Relaxed surfaces of DyNO4 (Aem2)

Miller indices refer to the conventional cell with roughly a = 10.8 Å, b = 5.5 Å, c = 5.6 Å. A slab's termination, or an adsorbate's site, needn't be the most stable one. Unless it was free, the lattice is the bulk crystal's, which may come from another functional.

A (100) slab (4 Dy, 4 N and 16 O atoms), relaxed in r2SCAN+rVV10:
24
Lattice="3.8911 0 0 -0.0962 3.89 0 0 0 33.8867" pbc="T T F"
O 1.086 0.838 7.864
N 1.52 0.416 8.888
O 2.537 0.93 9.495
O 0.934 3.275 9.495
Dy 2.886 2.879 11.072
O 2.971 0.897 12.201
O 0.978 2.842 12.201
Dy 0.989 0.934 13.33
O 2.924 1.336 14.898
O 0.538 2.878 14.898
N 3.396 2.381 15.488
O 2.931 2.835 16.484
O 1.033 0.89 17.403
N 1.498 0.436 18.399
O 2.532 0.933 18.988
O 0.931 3.281 18.988
Dy 2.886 2.879 20.557
O 2.972 0.897 21.686
O 0.978 2.842 21.686
Dy 0.988 0.934 22.815
O 2.928 1.33 24.392
O 0.544 2.875 24.392
N 3.417 2.361 24.998
O 2.984 2.783 26.022

A (100) slab (6 Dy, 6 N and 24 O atoms), relaxed in r2SCAN+rVV10 with the first 14 atoms held:
36
Lattice="3.8911 0 0 -0.0962 3.89 0 0 0 43.7284" pbc="T T F"
O 2.957 2.809 16.375
O 1.06 0.864 17.512
N 1.512 0.423 18.53
O 2.546 0.933 19.137
O 0.931 3.267 19.137
Dy 2.88 2.885 20.725
O 2.965 0.904 21.864
O 0.971 2.849 21.864
Dy 0.982 0.94 23.003
O 2.925 1.322 24.591
O 0.552 2.878 24.591
N 3.409 2.368 25.198
O 2.957 2.809 26.217
O 1.06 0.864 27.353
O 1.132 0.794 7.761
N 1.563 0.374 8.788
O 2.578 0.89 9.396
O 0.975 3.236 9.396
Dy 2.927 2.838 10.973
O 3.013 0.856 12.102
O 1.02 2.802 12.102
Dy 1.03 0.893 13.231
O 2.96 1.301 14.798
O 0.574 2.844 14.798
N 3.429 2.349 15.385
N 1.532 0.404 28.343
O 2.567 0.899 28.93
O 0.966 3.246 28.93
Dy 2.927 2.838 30.497
O 3.014 0.857 31.627
O 1.019 2.801 31.627
Dy 1.03 0.893 32.755
O 2.969 1.291 34.332
O 0.585 2.835 34.332
N 3.46 2.319 34.94
O 3.03 2.738 35.967
